Relaxed crystal structures

RbAgB2Se4 (P2/m), relaxed in r2SCAN+rVV10:
{"group": "P2/m", "cell": {"a": 6.011, "b": 5.582, "c": 6.28, "beta": 108.7}, "sites": [["Rb", "1a", 0, 0, 0], ["Ag", "1e", 0.5, 0.5, 0], ["B", "2l", 0.5, 0.2425, 0.5], ["Se", "2m", 0.3472, 0, 0.6527], ["Se", "2n", 0.2858, 0.5, 0.284]]}

RbAgAl2Se4 (P2), relaxed in r2SCAN+rVV10:
{"group": "P2", "cell": {"a": 5.838, "b": 6.013, "c": 7.314, "beta": 108.97}, "sites": [["Rb", "1d", 0.5, 0.52, 0.5], ["Ag", "1c", 0.5, 0.2529, 0], ["Al", "1a", 0, 0.2702, 0], ["Al", "1a", 0, 0.7754, 0], ["Se", "2e", 0.2899, 0.0201, 0.2122], ["Se", "2e", 0.8719, 0.5252, 0.2013]]}

TlAgB2Se4 (P2/m), relaxed in r2SCAN+rVV10:
{"group": "P2/m", "cell": {"a": 5.314, "b": 5.565, "c": 6.391, "beta": 107.18}, "sites": [["Tl", "1a", 0, 0, 0], ["Ag", "1e", 0.5, 0.5, 0], ["B", "2l", 0.5, 0.2456, 0.5], ["Se", "2m", 0.3522, 0, 0.669], ["Se", "2n", 0.2575, 0.5, 0.2923]]}

K2AgAsSe4 (I-42m), relaxed in r2SCAN+rVV10:
{"group": "I-42m", "cell": {"a": 7.896, "c": 6.895}, "sites": [["As", "2a", 0, 0, 0], ["Ag", "2b", 0, 0, 0.5], ["K", "4c", 0, 0.5, 0], ["Se", "8i", 0.166, 0.166, 0.2086]]}

Rb2AgAsSe4 (I-42m), relaxed in r2SCAN+rVV10:
{"group": "I-42m", "cell": {"a": 8.155, "c": 6.962}, "sites": [["As", "2a", 0, 0, 0], ["Ag", "2b", 0, 0, 0.5], ["Rb", "4c", 0, 0.5, 0], ["Se", "8i", 0.1595, 0.1595, 0.2095]]}

K2AgAsSe4 (Fddd), relaxed in r2SCAN+rVV10:
{"group": "Fddd", "origin": 2, "cell": {"a": 6.513, "b": 13.152, "c": 21.71}, "sites": [["Ag", "8a", 0.125, 0.125, 0.125], ["As", "8b", 0.125, 0.125, 0.625], ["K", "16g", 0.125, 0.125, 0.4384], ["Se", "32h", 0.8313, 0.2286, 0.1872]]}

Tl2AgAsSe4 (I-42m), relaxed in r2SCAN+rVV10:
{"group": "I-42m", "cell": {"a": 7.906, "c": 6.827}, "sites": [["As", "2a", 0, 0, 0], ["Ag", "2b", 0, 0, 0.5], ["Tl", "4c", 0, 0.5, 0], ["Se", "8i", 0.1664, 0.1664, 0.2102]]}

Ba2AgBSe4 (I-42m), relaxed in PBE:
{"group": "I-42m", "cell": {"a": 7.63, "c": 7.239}, "sites": [["B", "2a", 0, 0, 0], ["Ag", "2b", 0, 0, 0.5], ["Ba", "4c", 0, 0.5, 0], ["Se", "8i", 0.1526, 0.1526, 0.1881]]}

Ba2AgBSe4 (C222), relaxed in r2SCAN+rVV10:
{"group": "C222", "cell": {"a": 5.847, "b": 12.256, "c": 5.631}, "sites": [["B", "2a", 0, 0, 0], ["Ag", "2c", 0.5, 0, 0.5], ["Ba", "4k", 0.25, 0.25, 0.7364], ["Se", "8l", 0.2091, 0.1028, 0.2087]]}

Cs2AgAsSe4 (Fddd), relaxed in r2SCAN+rVV10:
{"group": "Fddd", "origin": 2, "cell": {"a": 6.703, "b": 13.253, "c": 24.707}, "sites": [["Ag", "8a", 0.125, 0.125, 0.125], ["As", "8b", 0.125, 0.125, 0.625], ["Cs", "16g", 0.125, 0.125, 0.4433], ["Se", "32h", 0.8344, 0.2218, 0.18]]}
